Relaxed surfaces of BaGe (I41/amd)

Miller indices refer to the conventional cell with roughly a = 4.7 Å, c = 24.3 Å. A slab's termination, or an adsorbate's site, needn't be the most stable one. Unless it was free, the lattice is the bulk crystal's, which may come from another functional.

A (001) slab (4 Ba and 4 Ge atoms), relaxed in r2SCAN+rVV10:
8
Lattice="4.6724 0 0 0 4.6724 0 0 0 25.1543" pbc="T T F"
Ba 0 0 7.876
Ge 2.336 2.336 8.798
Ge 0 2.336 10.286
Ba 2.336 0 11.216
Ba 0 2.336 13.938
Ge 2.336 0 14.869
Ge 2.336 2.336 16.356
Ba 0 0 17.279

A (112) slab (16 Ba and 16 Ge atoms), relaxed in r2SCAN+rVV10:
32
Lattice="6.6078 0 0 0 12.4941 0 0 0 26.5583" pbc="T T F"
Ba 3.529 4.508 8.049
Ba 1.426 10.755 8.049
Ge 0.365 3.661 8.233
Ge 4.591 9.908 8.233
Ba 5.05 0.864 8.82
Ba 6.513 7.111 8.82
Ge 1.807 1.79 9.113
Ge 3.148 8.037 9.113
Ge 3.408 2.788 11.086
Ge 1.548 9.035 11.086
Ba 0.09 3.698 11.454
Ba 4.866 9.945 11.454
Ba 1.683 0.001 12.01
Ba 3.273 6.248 12.01
Ge 4.984 0.905 12.272
Ge 6.58 7.152 12.272
Ge 6.58 1.847 14.286
Ge 4.984 8.094 14.286
Ba 3.273 2.752 14.549
Ba 1.683 8.999 14.549
Ba 0.09 5.302 15.104
Ba 4.866 11.549 15.104
Ge 3.408 6.212 15.472
Ge 1.548 12.459 15.472
Ge 3.148 0.962 17.446
Ge 1.807 7.209 17.446
Ba 6.513 1.889 17.738
Ba 5.05 8.136 17.738
Ge 0.365 5.339 18.326
Ge 4.591 11.586 18.326
Ba 3.529 4.491 18.509
Ba 1.426 10.738 18.509

A (114) slab (16 Ba and 16 Ge atoms), relaxed in r2SCAN+rVV10:
32
Lattice="6.6078 0 0 3.3039 13.7423 0 0 0 26.6717" pbc="T T F"
Ba 6.23 6.708 8.122
Ge 4.515 9.474 8.305
Ba 8.008 10.363 8.265
Ge 3 7.452 8.731
Ge 3.796 1.622 9.735
Ba 6.997 2.393 9.714
Ba 5.116 12.535 9.725
Ge 8.486 13.324 10.182
Ge 8.083 7.887 10.81
Ba 3.355 4.852 10.882
Ge 6.608 5.711 11.339
Ba 4.831 8.665 11.413
Ge 0.142 0.118 12.329
Ba 8.281 10.98 12.598
Ba 3.464 0.931 12.914
Ge 4.982 11.811 13.095
Ge 4.982 6.142 13.577
Ba 6.768 3.28 13.757
Ba 8.281 6.973 14.074
Ge 3.446 4.092 14.343
Ba 4.831 9.287 15.259
Ge 6.608 12.242 15.333
Ba 3.355 13.101 15.79
Ge 8.083 10.066 15.862
Ge 1.878 4.629 16.49
Ge 7.1 2.589 16.936
Ba 5.116 5.418 16.946
Ba 3.693 1.817 16.958
Ge 3 10.501 17.94
Ba 8.008 7.59 18.407
Ge 4.515 8.479 18.367
Ba 6.23 11.245 18.549

A (101) slab (12 Ba and 12 Ge atoms), relaxed in r2SCAN+rVV10:
24
Lattice="4.6724 0 0 -2.3362 12.2738 0 0 0 28.9271" pbc="T T F"
Ba 2.336 4.194 7.931
Ba 0 9.707 8.966
Ge 2.336 7.376 9.065
Ge 2.336 1.192 9.484
Ge 0 2.656 9.74
Ba 0 6.079 10.957
Ge 2.336 8.604 11.282
Ba 2.336 12.225 11.732
Ba 2.336 3.117 12.346
Ge 2.336 6.793 13.248
Ba 0 9.222 13.677
Ge 2.336 0.438 14.358
Ge 0 1.92 14.569
Ba 0 5.409 15.251
Ge 2.336 7.838 15.679
Ba 2.336 11.514 16.581
Ba 2.336 2.406 17.196
Ge 2.336 6.027 17.646
Ba 0 8.552 17.97
Ge 0 11.975 19.187
Ge 0 1.165 19.443
Ge 2.336 7.255 19.862
Ba 0 4.924 19.961
Ba 2.336 10.437 20.996

A (116) slab (20 Ba and 20 Ge atoms), relaxed in r2SCAN+rVV10:
40
Lattice="6.6078 0 0 0 15.6022 0 0 0 26.8456" pbc="T T F"
Ba 2.715 3.672 7.939
Ba 5.544 11.473 7.939
Ge 0.989 6.406 8.543
Ge 0.663 14.207 8.543
Ge 6.101 4.316 8.638
Ge 2.159 12.118 8.638
Ba 4.429 7.174 8.697
Ba 3.831 14.975 8.697
Ba 6.572 1.465 10.38
Ba 1.687 9.266 10.38
Ge 4.622 4.43 10.793
Ge 3.637 12.231 10.793
Ge 3.182 2.211 10.962
Ge 5.077 10.012 10.962
Ba 1.369 5.123 11.475
Ba 0.283 12.924 11.475
Ba 4.852 7.237 12.982
Ba 3.407 15.038 12.982
Ge 1.579 2.29 13.242
Ge 0.073 10.091 13.242
Ge 0.073 0.125 13.603
Ge 1.579 7.926 13.603
Ba 4.852 2.979 13.863
Ba 3.407 10.78 13.863
Ba 1.369 5.093 15.37
Ba 0.283 12.894 15.37
Ge 5.077 0.204 15.884
Ge 3.182 8.005 15.884
Ge 4.622 5.786 16.052
Ge 3.637 13.587 16.052
Ba 1.687 0.95 16.466
Ba 6.572 8.751 16.466
Ba 4.429 3.042 18.148
Ba 3.831 10.843 18.148
Ge 6.101 5.899 18.207
Ge 2.159 13.7 18.207
Ge 0.989 3.81 18.303
Ge 0.663 11.611 18.303
Ba 2.715 6.544 18.907
Ba 5.544 14.345 18.907

A (215) slab (24 Ba and 24 Ge atoms), relaxed in r2SCAN+rVV10:
48
Lattice="10.4478 0 0 -5.2239 13.133 0 0 0 26.937" pbc="T T F"
Ba -0.071 10.747 7.901
Ba 7.475 7.442 8.163
Ge -0.554 5.421 8.646
Ge 2.624 12.14 8.753
Ge 6.018 0.672 9.041
Ba 9.052 2.221 9.264
Ba 2.463 4.871 9.296
Ba -4.456 11.883 9.539
Ge 0.189 7.592 9.562
Ba 3.264 8.868 9.963
Ge 5.389 6.241 10.293
Ge -1.286 12.883 10.304
Ge 1.921 1.655 10.59
Ba 5.189 2.887 11.309
Ge 6.372 8.414 11.271
Ba -1.945 5.73 11.56
Ba -1.042 9.72 11.836
Ge 1.164 7.039 11.906
Ba 1.999 12.52 11.92
Ge -0.078 0.68 12.21
Ge 8.372 2.463 12.65
Ge 2.115 9.201 13.165
Ba 1.134 3.691 13.296
Ba 4.204 6.572 13.331
Ba 3.046 0.34 13.641
Ba 5.199 10.592 13.606
Ge -3.16 7.963 13.772
Ge 6.255 1.568 14.287
Ge 4.258 3.351 14.727
Ba 7.404 4.644 15.017
Ge -2.209 10.125 15.031
Ba -0.003 7.444 15.101
Ba 0.9 11.434 15.377
Ba 9.438 1.144 15.628
Ge 3.031 8.75 15.666
Ge 2.258 2.376 16.347
Ge 0.241 4.281 16.633
Ge 4.014 10.923 16.644
Ba 6.139 8.296 16.974
Ba 3.411 5.281 17.398
Ge -1.233 9.572 17.375
Ba -3.508 12.293 17.641
Ba 5.575 1.81 17.673
Ge 8.609 3.359 17.896
Ge 6.779 5.024 18.184
Ge -0.491 11.742 18.291
Ba 1.928 9.721 18.774
Ba -0.974 6.417 19.036

A (325) slab (36 Ba and 36 Ge atoms), relaxed in r2SCAN+rVV10:
72
Lattice="12.4941 0 0 0.8737 16.8239 0 0 0 27.4499" pbc="T T F"
Ba 4.763 16.011 7.953
Ba 9.712 1.21 8.259
Ge 2.629 2.098 8.497
Ba 3.548 5.497 9.049
Ge 8.986 4.359 9.07
Ge 7.941 16.331 9.057
Ge 0.851 0.498 9.153
Ba 6.112 2.577 9.264
Ba 9.863 7.501 9.445
Ba 12.418 3.841 9.557
Ge 2.739 8.517 9.906
Ge 7.153 5.629 10.232
Ge 8.95 10.686 10.22
Ba 3.532 11.842 10.205
Ba 9.794 13.857 10.365
Ge 0.866 6.934 10.497
Ba 6.168 8.798 10.496
Ge 2.767 15.235 10.581
Ba 12.446 10.262 10.758
Ge 8.153 0.483 11.154
Ge 7.119 11.968 11.362
Ge 0.893 13.439 11.422
Ba 2.817 1.695 11.744
Ba 6.223 15.257 11.689
Ba 12.498 16.789 11.953
Ge 1.902 4.991 12.084
Ba 9.103 3.547 12.19
Ge 8.14 6.799 12.419
Ge 6.292 1.692 12.585
Ge 12.526 3.226 12.92
Ba 5.336 4.973 13.01
Ba 2.799 8.197 13.151
Ge 1.89 11.541 13.241
Ba 11.633 6.56 13.402
Ba 9.089 9.924 13.374
Ge 8.113 13.179 13.544
Ge 6.26 8.134 13.906
Ba 2.74 14.754 14.048
Ba 5.284 11.389 14.076
Ge 12.483 9.773 14.208
Ba 11.574 13.116 14.299
Ba 9.037 16.341 14.44
Ge 0.973 1.263 14.529
Ge 7.207 2.797 14.865
Ge 6.233 14.515 15.031
Ba 4.397 0.942 15.26
Ge 12.471 16.323 15.366
Ba 1.875 4.525 15.497
Ba 10.682 2.794 15.706
Ba 8.15 6.057 15.761
Ge 0.986 7.874 16.028
Ge 7.254 9.345 16.088
Ge 5.347 4.007 16.296
Ba 1.926 11.052 16.692
Ge 11.606 6.079 16.868
Ba 8.205 12.516 16.954
Ge 1.013 14.38 16.953
Ba 4.579 7.456 17.085
Ba 10.841 9.471 17.245
Ge 5.423 10.627 17.23
Ge 7.22 15.685 17.218
Ge 11.634 12.797 17.543
Ba 1.081 0.649 17.893
Ba 4.51 13.813 18.005
Ba 7.387 1.912 18.186
Ge 12.648 3.992 18.297
Ge 4.514 0.13 18.38
Ge 6.432 4.982 18.393
Ba 10.825 15.816 18.401
Ge 10.871 2.391 18.953
Ba 3.787 3.28 19.191
Ba 9.61 5.302 19.497

A (213) slab (24 Ba and 24 Ge atoms), relaxed in r2SCAN+rVV10:
48
Lattice="10.4478 0 0 -1.0448 12.4504 0 0 0 28.1065" pbc="T T F"
Ba 8.348 8.496 7.99
Ba 0.328 2.871 8.502
Ge 0.614 10.018 8.815
Ge 8.784 5.357 9.13
Ge 9.249 11.629 9.337
Ge 3.234 3.888 9.647
Ba 1.27 6.578 9.664
Ba 3.96 9.397 9.722
Ba 3.038 0.365 10.071
Ba 6.405 3.24 10.18
Ge 7.143 10.402 10.515
Ge 4.232 5.766 10.971
Ge 5.103 12.102 11.181
Ge 9.634 4.32 11.299
Ba 7.323 6.948 11.648
Ba -0.147 9.721 12.01
Ba 9.296 0.786 12.08
Ba 2.162 3.575 12.672
Ge 3.06 10.861 12.658
Ge 0.069 6.236 12.863
Ge 5.254 4.807 13.229
Ge 2.075 0.126 13.345
Ba 3.154 7.467 13.648
Ba 6.204 10.351 13.967
Ba 5.289 1.266 14.139
Ba 8.338 4.15 14.458
Ge 9.418 11.491 14.761
Ge 6.238 6.81 14.878
Ge 0.976 5.381 15.244
Ge 8.433 0.756 15.448
Ba 9.331 8.042 15.435
Ba 2.196 10.831 16.027
Ba 1.192 1.896 16.097
Ba 4.17 4.669 16.458
Ge 1.858 7.297 16.807
Ge 5.345 11.966 16.925
Ge 7.261 5.851 17.136
Ge 4.349 1.215 17.591
Ba 5.088 8.377 17.926
Ba 8.454 11.252 18.036
Ba 7.532 2.22 18.384
Ba -0.225 5.039 18.443
Ge 8.259 7.729 18.459
Ge 1.199 12.439 18.769
Ge 2.708 6.26 18.977
Ge 0.43 1.599 19.292
Ba 0.717 8.746 19.604
Ba 3.145 3.121 20.116

A (103) slab (12 Ba and 12 Ge atoms), relaxed in r2SCAN+rVV10:
24
Lattice="4.6724 0 0 -2.3362 13.9394 0 0 0 27.5712" pbc="T T F"
Ba 0 6.836 8.118
Ba 2.336 2.899 8.374
Ge 0 13.762 9.372
Ge 2.336 8.316 9.69
Ge 0 1.109 9.964
Ge 2.336 5.934 10.531
Ba 2.336 11.607 10.584
Ba 0 3.969 11.936
Ba 0 8.115 11.947
Ba 2.336 0.495 12.615
Ge 2.336 6.049 13.201
Ge 0 11.191 13.459
Ge 2.336 12.499 14.113
Ge 2.336 3.701 14.37
Ba 2.336 9.255 14.956
Ba 0 1.635 15.624
Ba 0 5.782 15.636
Ge 2.336 3.817 17.04
Ba 0 12.083 16.987
Ge 0 8.642 17.607
Ge 2.336 1.434 17.881
Ge 2.336 9.928 18.199
Ba 2.336 6.851 19.198
Ba 0 2.915 19.454

A (314) slab (32 Ba and 32 Ge atoms), relaxed in r2SCAN+rVV10:
64
Lattice="12.4941 0 0 1.7473 14.6717 0 0 0 28.6395" pbc="T T F"
Ba 5.557 12.701 8.006
Ba 11.432 14.497 8.769
Ge 8.756 12.67 9.149
Ge 2.576 0.737 9.206
Ba 4.567 8.34 9.374
Ge 2.534 13.685 9.48
Ba 10.46 9.973 9.933
Ba 6.052 0.954 10.068
Ge 8.895 2.645 10.249
Ge 3.503 11.336 10.312
Ba 3.471 3.878 10.551
Ge 7.711 8.226 10.554
Ba 12.395 2.171 10.661
Ge 1.652 9.344 10.786
Ba 9.78 5.662 11.23
Ge 9.843 13.129 11.405
Ba 6.924 11.215 11.566
Ge 7.11 3.626 11.732
Ge 2.717 7.019 11.814
Ba 13.33 12.417 12.096
Ge 0.872 5.079 12.204
Ba 4.503 14.235 12.266
Ge 8.893 8.687 12.742
Ba 6.087 6.669 12.914
Ba 9.129 1.184 13.116
Ge 8.028 14.003 13.104
Ge 1.925 2.776 13.335
Ba 12.511 8.166 13.531
Ba 3.549 9.887 13.635
Ge 12.555 0.748 13.783
Ge 8.155 4.273 14.084
Ba 5.324 2.357 14.256
Ba 9.923 11.451 14.383
Ge 7.091 9.535 14.556
Ge 2.691 13.06 14.856
Ba 11.698 3.921 15.004
Ba 2.736 5.642 15.109
Ge 13.322 11.032 15.305
Ba 6.118 12.624 15.523
Ge 8.966 14.477 15.535
Ba 9.159 7.139 15.726
Ge 6.354 5.121 15.898
Ge 1.88 8.729 16.436
Ba 12.491 14.245 16.374
Ba 1.917 1.391 16.543
Ge 12.53 6.789 16.825
Ge 8.136 10.182 16.907
Ba 8.323 2.593 17.074
Ge 5.404 0.679 17.235
Ba 5.466 8.146 17.41
Ge 1.101 4.464 17.854
Ba 2.852 11.637 17.979
Ge 7.535 5.582 18.086
Ba 11.775 9.93 18.089
Ge 11.743 2.472 18.328
Ge 6.352 11.163 18.39
Ba 9.195 12.854 18.571
Ba 4.787 3.835 18.707
Ge 0.218 0.123 19.16
Ba 10.679 5.468 19.266
Ge 12.67 13.071 19.434
Ge 6.491 1.138 19.491
Ba 5.562 13.983 19.87
Ba 9.69 1.107 20.634

A (312) slab (32 Ba and 32 Ge atoms), relaxed in r2SCAN+rVV10:
64
Lattice="12.4941 0 0 -3.4946 14.3562 0 0 0 26.6179" pbc="T T F"
Ba 2.904 8.513 7.937
Ge 3.966 0.402 8.181
Ba 7.875 12.09 8.173
Ba 7.452 1.788 8.319
Ba -0.295 5.282 8.333
Ge 9.012 4.657 8.531
Ge -0.666 12.63 8.494
Ge 5.996 9.485 8.767
Ba 8.818 7.738 9.317
Ge 1.006 10.786 9.259
Ba 3.832 3.657 9.354
Ge 9.952 0.226 9.729
Ba 0.959 0.88 9.698
Ge -0.009 8.28 9.661
Ba 4.241 11.993 9.816
Ge 7.188 4.739 10.152
Ge 1.983 6.465 10.558
Ge 7.134 10.295 10.901
Ba 10.127 3.223 11.237
Ge 1.031 4.008 11.185
Ba 5.285 7.372 11.245
Ba -1.709 10.923 11.22
Ba 1.186 13.871 11.162
Ge 8.104 0.559 11.498
Ge 2.831 2.192 12.224
Ge 8.138 5.803 12.316
Ba 1.782 9.501 12.323
Ba 7.361 13.207 12.519
Ba -0.814 6.654 12.656
Ba 6.237 3.047 12.838
Ge 5.303 10.468 12.773
Ge -1.703 14.067 12.805
Ge 9.07 1.395 13.845
Ba 8.136 8.816 13.78
Ge 0.087 12.152 13.813
Ba 2.692 5.208 13.962
Ba 3.517 13.012 14.099
Ba 0.096 2.362 14.295
Ge 6.235 6.06 14.302
Ge -0.952 9.67 14.394
Ge 6.269 11.303 15.119
Ba 3.588 0.94 15.397
Ba 9.088 4.49 15.373
Ge 0.848 7.855 15.433
Ba 4.246 8.639 15.381
Ba -2.802 12.348 15.456
Ge 7.239 1.567 15.717
Ge -0.104 5.398 16.06
Ge 7.184 7.123 16.466
Ba 6.637 14.225 16.802
Ba 0.919 10.983 16.92
Ge 4.421 11.637 16.889
Ge 1.888 3.583 16.957
Ba 5.555 4.125 17.301
Ba -1.953 8.206 17.264
Ge 0.872 1.076 17.358
Ge 8.377 2.378 17.851
Ge 5.361 7.205 18.087
Ge -0.95 13.589 18.124
Ba 2.174 6.581 18.285
Ba 6.921 10.074 18.299
Ge -2.087 11.461 18.437
Ba 3.003 14.129 18.445
Ba 11.469 3.349 18.681

A (118) slab (20 Ba and 20 Ge atoms), relaxed in r2SCAN+rVV10 with the first 16 atoms held:
40
Lattice="6.6078 0 0 3.3039 17.884 0 0 0 27.1644" pbc="T T F"
Ba 6.608 11.27 11.473
Ge 1.652 0.487 11.906
Ge 3.304 16.147 11.919
Ba 4.956 5.364 12.352
Ba 4.956 1.107 12.586
Ge 1.652 5.984 13.032
Ge 6.608 8.208 13.019
Ba 3.304 13.085 13.465
Ba 3.304 8.828 13.699
Ge 6.608 13.706 14.145
Ge 8.26 15.929 14.132
Ba 1.652 2.923 14.578
Ba 4.956 16.549 14.812
Ge 3.304 5.767 15.245
Ge 4.956 3.543 15.258
Ba 6.608 10.644 15.691
Ba 5.321 10.132 7.938
Ge 8.58 10.784 8.611
Ge 7.115 12.863 8.743
Ba 6.261 0.105 9.018
Ba 3.708 13.596 9.099
Ge 3.026 0.669 9.705
Ge 4.497 2.765 9.89
Ba 1.828 7.797 10.127
Ba 1.303 3.477 10.282
Ge 5.084 8.382 10.795
Ge 3.452 10.635 10.801
Ba 6.654 15.483 11.13
Ba 6.654 6.43 16.034
Ge 3.452 11.279 16.364
Ge 5.084 13.532 16.369
Ba 4.607 0.552 16.882
Ba 8.436 14.116 17.037
Ge 1.193 1.264 17.274
Ge 6.33 3.36 17.459
Ba 2.958 3.924 18.147
Ba 3.708 8.317 18.065
Ge 7.115 9.05 18.421
Ge 8.58 11.13 18.554
Ba 5.321 11.781 19.226
